Relaxed structures from a DFT study of W substituting for Si at the (113) twin boundary in C54 TiSi2

They can include metastable forms and reference structures, such as a clean host or a free molecule. Learned potentials proposed many of the starting structures, and made any amorphous part.

A periodic cell (95 Si, 48 Ti and 1 W atoms), relaxed in r2SCAN with the first 20 atoms held:
144
Lattice="9.5151 0 0 3.6002 7.5218 0 0 0 28.5201" pbc="T T T"
Si 4.846 6.03 0.62
Si 9.604 6.03 0.62
Si 2.332 2.714 0.798
Si 7.089 2.714 0.798
Si 7.17 7.119 0.988
Si 11.927 7.119 0.988
Ti 4.736 3.611 1.325
Ti 9.494 3.611 1.325
Ti 1.089 0.76 1.959
Ti 5.847 0.76 1.959
Si 5.851 3.106 26.731
Si 10.609 3.106 26.731
Si 4.641 5.986 26.879
Si 9.398 5.986 26.879
Ti 3.598 1.864 27.319
Ti 8.355 1.864 27.319
Si 1.187 0.91 28.019
Si 5.945 0.91 28.019
Ti 2.397 4.916 28.019
Ti 7.155 4.916 28.019
Si 2.341 4.867 2.133
Si 7.098 4.867 2.132
Si 3.519 1.895 2.762
Si 8.278 1.894 2.761
Si 4.782 5.922 3.014
Si 9.54 5.923 3.013
Si 5.919 3.073 3.509
Si 10.678 3.071 3.51
Ti 7.127 7.053 3.668
Ti 11.885 7.052 3.668
Ti 3.521 4.16 4.307
Ti 8.277 4.162 4.304
Si 1.109 0.717 4.495
Si 5.867 0.719 4.492
Si 5.913 5.32 5.126
Si 10.67 5.319 5.122
Si 3.553 1.811 5.271
Si 8.31 1.815 5.265
Si 3.578 6.424 5.842
Si 8.336 6.43 5.842
Ti 5.912 2.954 6.046
Ti 10.671 2.953 6.048
Ti 2.327 0.053 6.636
Ti 7.085 0.056 6.626
Si 8.266 4.119 6.843
Si 3.512 4.112 6.852
Si 4.68 1.204 7.424
Si 9.437 1.2 7.412
Si 5.95 5.21 7.619
Si 10.708 5.218 7.611
Si 2.37 2.314 8.18
Si 7.128 2.316 8.173
Ti 3.544 6.372 8.383
Ti 8.296 6.371 8.387
Ti 4.719 3.461 9.012
Ti 9.479 3.462 8.981
Si 2.292 0.001 9.181
Si 7.04 0.007 9.166
Si 2.306 4.624 9.783
Si 7.072 4.621 9.805
Si 4.746 1.091 9.938
Si 9.495 1.097 9.915
Si 4.775 5.716 10.53
Si 9.538 5.709 10.515
Ti 2.322 2.277 10.72
Ti 7.069 2.264 10.71
Ti 7.131 6.825 11.31
Ti 11.888 6.834 11.286
Si 9.462 3.44 11.54
Si 4.67 3.476 11.6
Si 1.141 0.44 12.035
Si 5.927 0.443 12.089
Si 7.179 4.423 12.409
Si 2.37 4.455 12.485
Si 3.688 1.522 12.625
Si 8.416 1.531 12.613
Ti 9.455 5.624 13.095
Ti 4.645 5.666 13.113
Ti 10.706 2.504 13.694
Si 11.78 6.7 13.739
Ti 5.957 2.57 13.758
Si 7.054 6.645 13.751
Si 3.599 1.403 14.888
Si 8.273 1.464 14.888
W 10.959 4.737 15.044
Si 6.084 4.791 15.034
Si 1.217 0.308 15.251
Si 6.014 0.28 15.261
Ti 8.436 3.865 15.649
Ti 3.754 3.795 15.668
Ti 7.337 6.711 16.23
Si 1.309 2.541 16.345
Ti 12.09 6.803 16.263
Si 6.112 2.624 16.412
Si 4.911 5.62 17.035
Si 9.64 5.642 17.049
Si 3.591 1.562 17.284
Si 8.37 1.602 17.299
Si 2.461 4.502 17.722
Si 7.245 4.452 17.808
Ti 1.256 0.462 17.94
Ti 6.018 0.467 17.961
Ti 4.845 3.349 18.564
Ti 9.632 3.345 18.58
Si 7.263 6.793 18.779
Si 12.015 6.802 18.784
Si 2.471 2.189 19.398
Si 7.231 2.205 19.403
Si 4.822 5.702 19.541
Si 9.578 5.709 19.531
Si 4.792 1.093 20.12
Si 9.554 1.09 20.118
Ti 2.447 4.564 20.297
Ti 7.216 4.567 20.335
Ti 6.037 7.465 20.911
Ti 10.793 7.469 20.911
Si 4.846 3.407 21.114
Si 9.604 3.404 21.117
Si 3.676 6.313 21.694
Si 8.44 6.323 21.703
Si 2.401 2.302 21.89
Si 7.156 2.306 21.896
Si 10.742 5.204 22.44
Si 5.98 5.207 22.451
Ti 9.563 1.147 22.662
Ti 4.803 1.151 22.664
Ti 3.623 4.063 23.263
Ti 8.38 4.066 23.263
Si 6.048 7.514 23.451
Si 10.806 7.515 23.45
Si 6.018 2.903 24.074
Si 10.776 2.901 24.07
Si 3.588 6.43 24.21
Si 8.344 6.431 24.211
Si 3.565 1.799 24.785
Si 8.323 1.797 24.783
Ti 6.01 5.25 24.983
Ti 10.767 5.249 24.98
Ti 1.21 0.697 25.588
Ti 5.969 0.697 25.588
Si 3.62 4.059 25.832
Si 8.378 4.058 25.832
Si 7.159 7.058 26.377
Si 11.918 7.057 26.374

A slab (95 Si, 48 Ti and 1 W atoms), relaxed in r2SCAN with the first 20 atoms held:
144
Lattice="9.5151 0 0 3.6002 7.5218 0 0 0 40.75" pbc="T T F"
Si 5.832 3.123 18.405
Si 10.589 3.123 18.405
Si 4.633 6.003 18.535
Si 9.391 6.003 18.535
Ti 3.577 1.875 18.972
Ti 8.335 1.875 18.972
Si 1.158 0.936 19.682
Si 5.915 0.936 19.682
Ti 2.395 4.929 19.682
Ti 7.152 4.929 19.682
Si 4.847 6.037 20.796
Si 9.605 6.037 20.796
Si 2.337 2.722 20.983
Si 7.095 2.722 20.983
Si 7.171 7.128 21.169
Si 11.928 7.128 21.169
Ti 4.743 3.61 21.492
Ti 9.501 3.61 21.492
Ti 1.103 0.764 22.145
Ti 5.861 0.764 22.145
Si 8.657 1.464 6.413
Si 3.227 1.459 6.492
Si 10.843 4.759 6.55
Si 5.872 4.893 6.609
Si 9.533 6.717 6.789
Si 1.222 0.176 6.967
Ti 8.368 3.959 7.177
Ti 3.603 3.852 7.252
Ti 7.201 6.755 7.833
Ti 12.006 6.779 7.796
W 10.643 2.589 7.853
Si 6.103 2.823 8.049
Si 4.783 5.664 8.605
Si 8.274 1.652 8.776
Si 9.624 5.516 8.813
Si 3.507 1.613 8.856
Si 2.374 4.397 9.409
Si 7.151 4.498 9.44
Ti 5.96 0.49 9.515
Ti 1.185 0.455 9.646
Ti 4.812 3.357 10.221
Ti 9.56 3.358 10.236
Si 7.204 6.831 10.387
Si 11.964 6.812 10.377
Si 2.412 2.233 11.009
Si 7.188 2.211 11.005
Si 4.762 5.726 11.158
Si 9.513 5.728 11.234
Si 4.767 1.091 11.734
Si 9.47 1.113 11.771
Ti 2.409 4.581 11.967
Ti 7.159 4.585 11.975
Ti 5.995 7.481 12.54
Ti 10.754 7.488 12.54
Si 4.803 3.42 12.764
Si 9.572 3.423 12.79
Si 3.64 6.337 13.338
Si 8.381 6.338 13.359
Si 2.357 2.322 13.53
Si 7.116 2.324 13.53
Si 5.933 5.222 14.096
Si 10.706 5.227 14.1
Ti 4.763 1.17 14.301
Ti 9.523 1.168 14.313
Ti 3.586 4.079 14.917
Ti 8.34 4.084 14.922
Si 2.416 0.013 15.091
Si 7.173 0.017 15.093
Si 5.988 2.912 15.719
Si 10.748 2.918 15.718
Si 3.559 6.45 15.858
Si 8.319 6.451 15.868
Si 3.536 1.814 16.436
Si 8.294 1.818 16.438
Ti 5.987 5.264 16.631
Ti 10.746 5.266 16.631
Ti 1.188 0.714 17.242
Ti 5.946 0.714 17.245
Si 3.605 4.073 17.487
Si 8.362 4.074 17.487
Si 7.142 7.069 18.029
Si 11.901 7.068 18.029
Si 2.359 4.873 22.313
Si 7.116 4.873 22.313
Si 3.53 1.902 22.947
Si 8.288 1.902 22.947
Si 4.797 5.929 23.193
Si 9.555 5.928 23.192
Si 5.938 3.076 23.69
Si 10.695 3.076 23.69
Ti 7.148 7.059 23.85
Ti 11.906 7.059 23.85
Ti 3.536 4.167 24.487
Ti 8.294 4.167 24.487
Si 1.134 0.722 24.681
Si 5.892 0.722 24.682
Si 5.935 5.321 25.295
Si 10.693 5.321 25.294
Si 3.589 1.813 25.456
Si 8.347 1.814 25.456
Si 3.601 6.433 26.025
Si 8.359 6.433 26.025
Ti 5.944 2.954 26.239
Ti 10.701 2.954 26.239
Ti 2.353 0.063 26.827
Ti 7.11 0.063 26.827
Si 3.536 4.113 27.023
Si 8.294 4.113 27.023
Si 4.708 1.21 27.62
Si 9.465 1.21 27.62
Si 5.955 5.232 27.771
Si 10.712 5.232 27.771
Si 2.407 2.305 28.387
Si 7.165 2.305 28.387
Ti 3.583 6.38 28.566
Ti 8.34 6.38 28.566
Ti 4.759 3.462 29.155
Ti 9.517 3.462 29.155
Si 5.945 7.504 29.391
Si 10.702 7.504 29.391
Si 2.342 4.603 29.873
Si 7.099 4.603 29.873
Si 4.791 1.08 30.144
Si 9.548 1.08 30.144
Si 4.755 5.741 30.722
Si 9.513 5.741 30.722
Ti 2.423 2.242 30.959
Ti 7.181 2.243 30.958
Ti 7.082 6.907 31.613
Ti 11.84 6.907 31.613
Si 4.833 3.433 31.695
Si 9.591 3.433 31.695
Si 2.538 4.459 32.239
Si 7.296 4.459 32.239
Si 1.026 0.501 32.33
Si 5.784 0.501 32.33
Si 3.873 1.881 33.248
Si 8.63 1.881 33.248
Ti 4.716 5.643 33.245
Ti 9.474 5.643 33.245
Ti 1.469 2.777 33.713
Ti 6.226 2.778 33.713
Si 7.044 5.503 34.252
Si 11.802 5.503 34.253

A slab (95 Si, 48 Ti and 1 W atoms), relaxed in r2SCAN with the first 20 atoms held:
144
Lattice="9.5151 0 0 3.6002 7.5218 0 0 0 40.75" pbc="T T F"
Si 5.832 3.123 18.405
Si 10.589 3.123 18.405
Si 4.633 6.003 18.535
Si 9.391 6.003 18.535
Ti 3.577 1.875 18.972
Ti 8.335 1.875 18.972
Si 1.158 0.936 19.682
Si 5.915 0.936 19.682
Ti 2.395 4.929 19.682
Ti 7.152 4.929 19.682
Si 4.847 6.037 20.796
Si 9.605 6.037 20.796
Si 2.337 2.722 20.983
Si 7.095 2.722 20.983
Si 7.171 7.128 21.169
Si 11.928 7.128 21.169
Ti 4.743 3.61 21.492
Ti 9.501 3.61 21.492
Ti 1.103 0.764 22.145
Ti 5.861 0.764 22.145
Si 3.617 1.555 6.441
Si 8.133 1.46 6.529
Si 6.07 4.747 6.487
Si 4.669 6.609 6.749
Si 5.797 0.429 7.054
W 1.185 1.626 7.312
Ti 8.316 3.831 7.291
Ti 3.721 3.961 7.267
Si 10.784 4.159 7.51
Ti 7.095 6.809 7.837
Ti 11.937 6.724 7.867
Si 5.994 2.684 7.956
Si 9.398 5.785 8.531
Si 3.423 1.682 8.843
Si 8.436 1.548 8.883
Si 4.96 5.52 8.861
Si 7.172 4.463 9.425
Si 2.541 4.527 9.514
Ti 1.224 0.436 9.625
Ti 5.951 0.506 9.63
Ti 9.617 3.372 10.118
Ti 4.814 3.346 10.217
Si 7.229 6.83 10.411
Si 11.964 6.821 10.404
Si 7.223 2.232 11.008
Si 2.441 2.204 11.058
Si 9.533 5.729 11.13
Si 4.748 5.69 11.281
Si 4.741 1.108 11.773
Si 9.508 1.11 11.759
Ti 2.399 4.582 11.988
Ti 7.183 4.583 11.969
Ti 10.756 7.489 12.541
Ti 6.001 7.486 12.566
Si 9.564 3.43 12.725
Si 4.82 3.417 12.78
Si 8.414 6.334 13.333
Si 3.615 6.342 13.372
Si 2.36 2.324 13.55
Si 7.118 2.328 13.524
Si 5.951 5.224 14.097
Si 10.69 5.221 14.097
Ti 4.768 1.167 14.31
Ti 9.524 1.174 14.304
Ti 3.591 4.081 14.923
Ti 8.35 4.08 14.906
Si 2.417 0.01 15.103
Si 7.176 0.015 15.095
Si 5.995 2.914 15.72
Si 10.745 2.915 15.722
Si 3.564 6.446 15.874
Si 8.316 6.447 15.859
Si 3.537 1.816 16.438
Si 8.295 1.814 16.435
Ti 5.987 5.263 16.632
Ti 10.745 5.264 16.631
Ti 1.19 0.714 17.246
Ti 5.946 0.714 17.243
Si 3.605 4.074 17.488
Si 8.364 4.074 17.484
Si 7.144 7.066 18.03
Si 11.899 7.07 18.026
Si 2.359 4.873 22.313
Si 7.116 4.873 22.313
Si 3.53 1.902 22.946
Si 8.288 1.903 22.947
Si 4.797 5.928 23.192
Si 9.554 5.929 23.192
Si 5.938 3.077 23.69
Si 10.695 3.076 23.69
Ti 7.148 7.059 23.85
Ti 11.906 7.059 23.849
Ti 3.536 4.167 24.487
Ti 8.294 4.167 24.487
Si 1.134 0.722 24.681
Si 5.891 0.722 24.681
Si 5.935 5.322 25.294
Si 10.693 5.322 25.294
Si 3.589 1.814 25.456
Si 8.346 1.814 25.456
Si 3.601 6.434 26.025
Si 8.359 6.434 26.025
Ti 5.944 2.955 26.238
Ti 10.701 2.955 26.238
Ti 2.353 0.064 26.826
Ti 7.11 0.064 26.826
Si 3.536 4.113 27.023
Si 8.294 4.113 27.023
Si 4.708 1.211 27.62
Si 9.465 1.211 27.62
Si 5.955 5.232 27.771
Si 10.713 5.232 27.771
Si 2.408 2.306 28.387
Si 7.165 2.306 28.387
Ti 3.583 6.381 28.566
Ti 8.34 6.381 28.566
Ti 4.76 3.463 29.155
Ti 9.517 3.463 29.155
Si 5.945 7.505 29.391
Si 10.702 7.505 29.39
Si 2.342 4.604 29.872
Si 7.1 4.604 29.872
Si 4.791 1.081 30.144
Si 9.549 1.081 30.144
Si 4.755 5.742 30.722
Si 9.513 5.742 30.722
Ti 2.424 2.243 30.958
Ti 7.181 2.244 30.958
Ti 7.083 6.909 31.613
Ti 11.84 6.908 31.613
Si 4.833 3.434 31.695
Si 9.591 3.434 31.695
Si 2.538 4.46 32.239
Si 7.296 4.461 32.239
Si 1.026 0.502 32.33
Si 5.784 0.502 32.33
Si 3.873 1.883 33.248
Si 8.63 1.882 33.247
Ti 4.717 5.644 33.244
Ti 9.475 5.645 33.244
Ti 1.469 2.779 33.713
Ti 6.226 2.78 33.713
Si 7.045 5.505 34.252
Si 11.803 5.505 34.253

A slab (96 Si and 48 Ti atoms), relaxed in r2SCAN with the first 20 atoms held:
144
Lattice="9.5151 0 0 3.6002 7.5218 0 0 0 40.75" pbc="T T F"
Si 5.832 3.123 18.405
Si 10.589 3.123 18.405
Si 4.633 6.003 18.535
Si 9.391 6.003 18.535
Ti 3.577 1.875 18.972
Ti 8.335 1.875 18.972
Si 1.158 0.936 19.682
Si 5.915 0.936 19.682
Ti 2.395 4.929 19.682
Ti 7.152 4.929 19.682
Si 4.847 6.037 20.796
Si 9.605 6.037 20.796
Si 2.337 2.722 20.983
Si 7.095 2.722 20.983
Si 7.171 7.128 21.169
Si 11.928 7.128 21.169
Ti 4.743 3.61 21.492
Ti 9.501 3.61 21.492
Ti 1.103 0.764 22.145
Ti 5.861 0.764 22.145
Si 5.993 4.774 6.515
Si 7.727 1.491 6.598
Si 2.682 1.424 6.822
Si 4.753 6.859 6.809
Si 5.593 0.419 7.077
Ti 3.754 3.879 7.285
Ti 8.298 3.856 7.332
Si 10.828 4.346 7.392
Si 9.998 1.973 7.501
Ti 7.158 6.699 7.87
Ti 11.975 6.778 7.88
Si 6 2.71 8.003
Si 9.458 5.774 8.585
Si 4.902 5.536 8.782
Si 3.666 1.56 8.945
Si 8.261 1.523 9.045
Ti 1.222 0.446 9.527
Si 2.527 4.486 9.469
Si 7.156 4.474 9.461
Ti 5.965 0.481 9.692
Ti 9.591 3.369 10.104
Ti 4.829 3.354 10.239
Si 7.226 6.82 10.437
Si 11.977 6.773 10.415
Si 2.407 2.211 10.968
Si 7.175 2.243 11.086
Si 9.538 5.714 11.15
Si 4.763 5.721 11.241
Si 9.528 1.093 11.726
Si 4.723 1.111 11.797
Ti 2.413 4.575 11.967
Ti 7.176 4.594 11.993
Ti 10.76 7.491 12.547
Ti 5.996 7.487 12.563
Si 9.57 3.421 12.713
Si 4.819 3.425 12.788
Si 8.417 6.339 13.348
Si 3.629 6.335 13.359
Si 2.353 2.332 13.521
Si 7.12 2.317 13.562
Si 5.951 5.227 14.11
Si 10.697 5.218 14.087
Ti 4.764 1.173 14.321
Ti 9.527 1.175 14.29
Ti 3.588 4.08 14.921
Ti 8.355 4.08 14.904
Si 2.416 0.015 15.104
Si 7.177 0.01 15.096
Si 5.988 2.919 15.733
Si 10.752 2.911 15.714
Si 3.564 6.449 15.868
Si 8.315 6.447 15.863
Si 3.533 1.817 16.441
Si 8.302 1.81 16.434
Ti 5.988 5.266 16.636
Ti 10.746 5.262 16.628
Ti 1.189 0.714 17.247
Ti 5.947 0.714 17.244
Si 3.605 4.075 17.488
Si 8.365 4.073 17.482
Si 7.143 7.067 18.034
Si 11.9 7.068 18.028
Si 2.359 4.873 22.314
Si 7.116 4.873 22.314
Si 3.53 1.903 22.947
Si 8.288 1.903 22.947
Si 4.797 5.929 23.192
Si 9.555 5.929 23.192
Si 5.938 3.077 23.69
Si 10.695 3.077 23.69
Ti 7.149 7.059 23.85
Ti 11.906 7.059 23.85
Ti 3.536 4.167 24.487
Ti 8.294 4.167 24.487
Si 1.135 0.722 24.681
Si 5.892 0.722 24.681
Si 5.935 5.322 25.294
Si 10.693 5.322 25.295
Si 3.589 1.814 25.456
Si 8.347 1.814 25.456
Si 3.601 6.434 26.025
Si 8.359 6.434 26.025
Ti 5.944 2.955 26.239
Ti 10.702 2.955 26.239
Ti 2.353 0.064 26.827
Ti 7.11 0.064 26.827
Si 3.537 4.113 27.023
Si 8.294 4.113 27.023
Si 4.708 1.211 27.62
Si 9.466 1.211 27.62
Si 5.955 5.233 27.771
Si 10.713 5.233 27.771
Si 2.408 2.306 28.387
Si 7.165 2.306 28.387
Ti 3.583 6.381 28.567
Ti 8.341 6.381 28.567
Ti 4.76 3.463 29.155
Ti 9.517 3.463 29.155
Si 5.945 7.505 29.391
Si 10.703 7.505 29.391
Si 2.342 4.604 29.873
Si 7.1 4.604 29.873
Si 4.792 1.082 30.144
Si 9.549 1.082 30.144
Si 4.755 5.743 30.722
Si 9.513 5.742 30.722
Ti 2.424 2.244 30.959
Ti 7.181 2.244 30.959
Ti 7.083 6.909 31.614
Ti 11.841 6.909 31.614
Si 4.834 3.434 31.695
Si 9.591 3.434 31.695
Si 2.539 4.461 32.239
Si 7.296 4.461 32.239
Si 1.027 0.503 32.331
Si 5.784 0.503 32.331
Si 3.873 1.883 33.248
Si 8.63 1.883 33.248
Ti 4.718 5.645 33.245
Ti 9.475 5.645 33.245
Ti 1.469 2.78 33.714
Ti 6.226 2.78 33.714
Si 7.045 5.505 34.253
Si 11.803 5.505 34.253

A slab (95 Si, 48 Ti and 1 W atoms), relaxed in r2SCAN with the first 20 atoms held:
144
Lattice="9.5151 0 0 3.6002 7.5218 0 0 0 40.75" pbc="T T F"
Si 5.832 3.123 18.405
Si 10.589 3.123 18.405
Si 4.633 6.003 18.535
Si 9.391 6.003 18.535
Ti 3.577 1.875 18.972
Ti 8.335 1.875 18.972
Si 1.158 0.936 19.682
Si 5.915 0.936 19.682
Ti 2.395 4.929 19.682
Ti 7.152 4.929 19.682
Si 4.847 6.037 20.796
Si 9.605 6.037 20.796
Si 2.337 2.722 20.983
Si 7.095 2.722 20.983
Si 7.171 7.128 21.169
Si 11.928 7.128 21.169
Ti 4.743 3.61 21.492
Ti 9.501 3.61 21.492
Ti 1.103 0.764 22.145
Ti 5.861 0.764 22.145
Si 3.901 1.443 6.44
Si 8.143 1.339 6.48
Si 5.903 4.706 6.644
Si 10.734 4.703 6.715
Si 5.946 0.221 7.086
Si 1.058 0.278 7.063
Ti 8.34 3.76 7.194
Ti 3.58 3.813 7.261
Ti 7.103 6.757 7.739
Si 5.918 2.606 7.911
Ti 11.892 6.704 7.856
Si 10.707 2.592 7.977
Si 4.757 5.632 8.583
W 9.35 5.688 8.627
Si 3.513 1.616 8.828
Si 8.349 1.553 8.875
Si 2.198 4.518 9.343
Si 7.119 4.439 9.353
Ti 1.214 0.438 9.646
Ti 5.978 0.507 9.693
Ti 4.789 3.345 10.198
Ti 9.526 3.337 10.232
Si 7.26 6.793 10.325
Si 11.93 6.79 10.409
Si 2.421 2.212 11.017
Si 7.206 2.232 11.036
Si 4.729 5.708 11.152
Si 9.571 5.719 11.212
Si 4.725 1.106 11.787
Si 9.49 1.116 11.773
Ti 2.421 4.559 11.97
Ti 7.149 4.579 11.952
Ti 5.996 7.462 12.511
Ti 10.753 7.5 12.571
Si 4.805 3.419 12.761
Si 9.563 3.431 12.78
Si 3.641 6.332 13.335
Si 8.401 6.331 13.327
Si 2.356 2.306 13.527
Si 7.119 2.336 13.541
Si 5.944 5.212 14.085
Si 10.709 5.226 14.098
Ti 4.772 1.163 14.318
Ti 9.521 1.165 14.318
Ti 3.586 4.075 14.913
Ti 8.348 4.088 14.923
Si 2.42 0.01 15.081
Si 7.18 0.014 15.109
Si 5.988 2.918 15.72
Si 10.747 2.914 15.716
Si 3.562 6.444 15.857
Si 8.315 6.455 15.863
Si 3.536 1.812 16.437
Si 8.296 1.818 16.441
Ti 5.987 5.265 16.627
Ti 10.745 5.261 16.632
Ti 1.189 0.711 17.24
Ti 5.946 0.716 17.248
Si 3.607 4.072 17.486
Si 8.361 4.077 17.489
Si 7.145 7.066 18.024
Si 11.902 7.067 18.027
Si 2.359 4.873 22.313
Si 7.116 4.873 22.313
Si 3.531 1.902 22.946
Si 8.288 1.902 22.947
Si 4.796 5.928 23.192
Si 9.554 5.928 23.192
Si 5.937 3.076 23.69
Si 10.695 3.076 23.69
Ti 7.148 7.058 23.85
Ti 11.906 7.058 23.85
Ti 3.536 4.166 24.487
Ti 8.294 4.166 24.487
Si 1.134 0.721 24.682
Si 5.892 0.721 24.682
Si 5.935 5.32 25.294
Si 10.693 5.32 25.295
Si 3.589 1.813 25.456
Si 8.346 1.813 25.456
Si 3.601 6.432 26.025
Si 8.359 6.433 26.025
Ti 5.944 2.953 26.239
Ti 10.701 2.953 26.239
Ti 2.353 0.062 26.827
Ti 7.11 0.062 26.827
Si 3.536 4.112 27.023
Si 8.294 4.112 27.023
Si 4.708 1.209 27.62
Si 9.465 1.209 27.62
Si 5.955 5.231 27.771
Si 10.713 5.231 27.771
Si 2.408 2.304 28.387
Si 7.165 2.304 28.387
Ti 3.583 6.379 28.567
Ti 8.341 6.379 28.567
Ti 4.76 3.461 29.155
Ti 9.517 3.461 29.155
Si 5.945 7.503 29.391
Si 10.703 7.503 29.391
Si 2.342 4.602 29.873
Si 7.1 4.602 29.873
Si 4.792 1.08 30.144
Si 9.549 1.08 30.144
Si 4.755 5.74 30.722
Si 9.513 5.74 30.722
Ti 2.424 2.242 30.959
Ti 7.182 2.242 30.959
Ti 7.083 6.907 31.614
Ti 11.841 6.907 31.614
Si 4.833 3.432 31.695
Si 9.591 3.432 31.695
Si 2.538 4.459 32.239
Si 7.296 4.459 32.239
Si 1.027 0.5 32.33
Si 5.785 0.5 32.331
Si 3.873 1.88 33.248
Si 8.63 1.88 33.248
Ti 4.717 5.642 33.245
Ti 9.475 5.642 33.245
Ti 1.469 2.777 33.714
Ti 6.226 2.778 33.714
Si 7.045 5.503 34.253
Si 11.803 5.502 34.253

A slab (95 Si, 48 Ti and 1 W atoms), relaxed in r2SCAN with the first 20 atoms held:
144
Lattice="9.5151 0 0 3.6002 7.5218 0 0 0 40.75" pbc="T T F"
Si 5.832 3.123 18.405
Si 10.589 3.123 18.405
Si 4.633 6.003 18.535
Si 9.391 6.003 18.535
Ti 3.577 1.875 18.972
Ti 8.335 1.875 18.972
Si 1.158 0.936 19.682
Si 5.915 0.936 19.682
Ti 2.395 4.929 19.682
Ti 7.152 4.929 19.682
Si 4.847 6.037 20.796
Si 9.605 6.037 20.796
Si 2.337 2.722 20.983
Si 7.095 2.722 20.983
Si 7.171 7.128 21.169
Si 11.928 7.128 21.169
Ti 4.743 3.61 21.492
Ti 9.501 3.61 21.492
Ti 1.103 0.764 22.145
Ti 5.861 0.764 22.145
Si 9.016 1.438 6.227
Si 3 1.605 6.533
Si 5.94 5.078 6.474
Si 10.596 4.711 6.663
W 4.848 7.281 6.981
Si 6.823 1.194 7.075
Ti 8.285 3.768 7.246
Ti 3.529 4.007 7.205
Si 10.659 2.535 7.847
Ti 11.866 6.737 7.851
Ti 7.298 6.832 7.871
Si 5.837 3.087 7.976
Si 9.538 5.611 8.656
Si 3.69 1.668 8.829
Si 4.764 5.59 8.772
Si 8.374 1.56 8.913
Si 2.341 4.464 9.41
Si 7.189 4.498 9.445
Ti 1.199 0.442 9.595
Ti 5.966 0.466 9.621
Ti 9.564 3.34 10.179
Ti 4.8 3.407 10.242
Si 7.203 6.839 10.417
Si 11.971 6.779 10.415
Si 2.455 2.214 10.977
Si 7.164 2.227 11.009
Si 4.752 5.742 11.221
Si 9.501 5.71 11.181
Si 4.749 1.118 11.766
Si 9.504 1.101 11.759
Ti 2.41 4.572 11.966
Ti 7.158 4.587 11.977
Ti 10.745 7.481 12.542
Ti 5.997 7.494 12.565
Si 4.812 3.42 12.79
Si 9.569 3.417 12.752
Si 8.395 6.334 13.347
Si 3.623 6.335 13.359
Si 2.357 2.334 13.521
Si 7.122 2.319 13.528
Si 5.942 5.23 14.103
Si 10.697 5.219 14.09
Ti 4.763 1.169 14.308
Ti 9.524 1.167 14.302
Ti 3.583 4.083 14.924
Ti 8.345 4.078 14.911
Si 2.415 0.017 15.102
Si 7.174 0.01 15.094
Si 5.991 2.915 15.722
Si 10.751 2.912 15.715
Si 8.319 6.447 15.862
Si 3.56 6.451 15.868
Si 3.538 1.817 16.438
Si 8.295 1.814 16.433
Ti 5.988 5.264 16.633
Ti 10.745 5.263 16.63
Ti 1.189 0.714 17.247
Ti 5.946 0.713 17.244
Si 3.604 4.074 17.489
Si 8.364 4.073 17.484
Si 7.144 7.068 18.028
Si 11.899 7.068 18.03
Si 2.359 4.873 22.313
Si 7.117 4.873 22.314
Si 3.531 1.902 22.947
Si 8.288 1.902 22.947
Si 4.798 5.929 23.193
Si 9.556 5.928 23.193
Si 5.939 3.076 23.69
Si 10.696 3.076 23.69
Ti 7.15 7.059 23.85
Ti 11.907 7.059 23.85
Ti 3.537 4.167 24.487
Ti 8.295 4.167 24.488
Si 1.136 0.722 24.682
Si 5.893 0.722 24.682
Si 5.936 5.321 25.295
Si 10.694 5.321 25.295
Si 3.591 1.814 25.456
Si 8.348 1.814 25.456
Si 3.603 6.434 26.025
Si 8.361 6.434 26.025
Ti 5.946 2.954 26.239
Ti 10.704 2.954 26.239
Ti 2.355 0.063 26.827
Ti 7.112 0.063 26.827
Si 3.539 4.113 27.023
Si 8.296 4.113 27.023
Si 4.71 1.211 27.621
Si 9.468 1.21 27.62
Si 5.958 5.232 27.771
Si 10.715 5.232 27.771
Si 2.41 2.305 28.387
Si 7.168 2.305 28.387
Ti 3.586 6.38 28.567
Ti 8.344 6.38 28.567
Ti 4.763 3.462 29.155
Ti 9.52 3.462 29.155
Si 5.948 7.505 29.391
Si 10.706 7.505 29.391
Si 2.345 4.603 29.873
Si 7.103 4.603 29.873
Si 4.795 1.081 30.145
Si 9.552 1.081 30.144
Si 4.759 5.742 30.722
Si 9.516 5.742 30.722
Ti 2.427 2.243 30.959
Ti 7.185 2.243 30.959
Ti 7.086 6.908 31.614
Ti 11.844 6.908 31.614
Si 4.837 3.433 31.696
Si 9.594 3.433 31.696
Si 2.542 4.46 32.24
Si 7.299 4.46 32.239
Si 1.03 0.501 32.331
Si 5.788 0.501 32.331
Si 3.876 1.88 33.248
Si 8.634 1.88 33.248
Ti 4.721 5.643 33.245
Ti 9.479 5.643 33.245
Ti 1.472 2.778 33.714
Ti 6.23 2.779 33.714
Si 7.049 5.502 34.254
Si 11.807 5.503 34.254
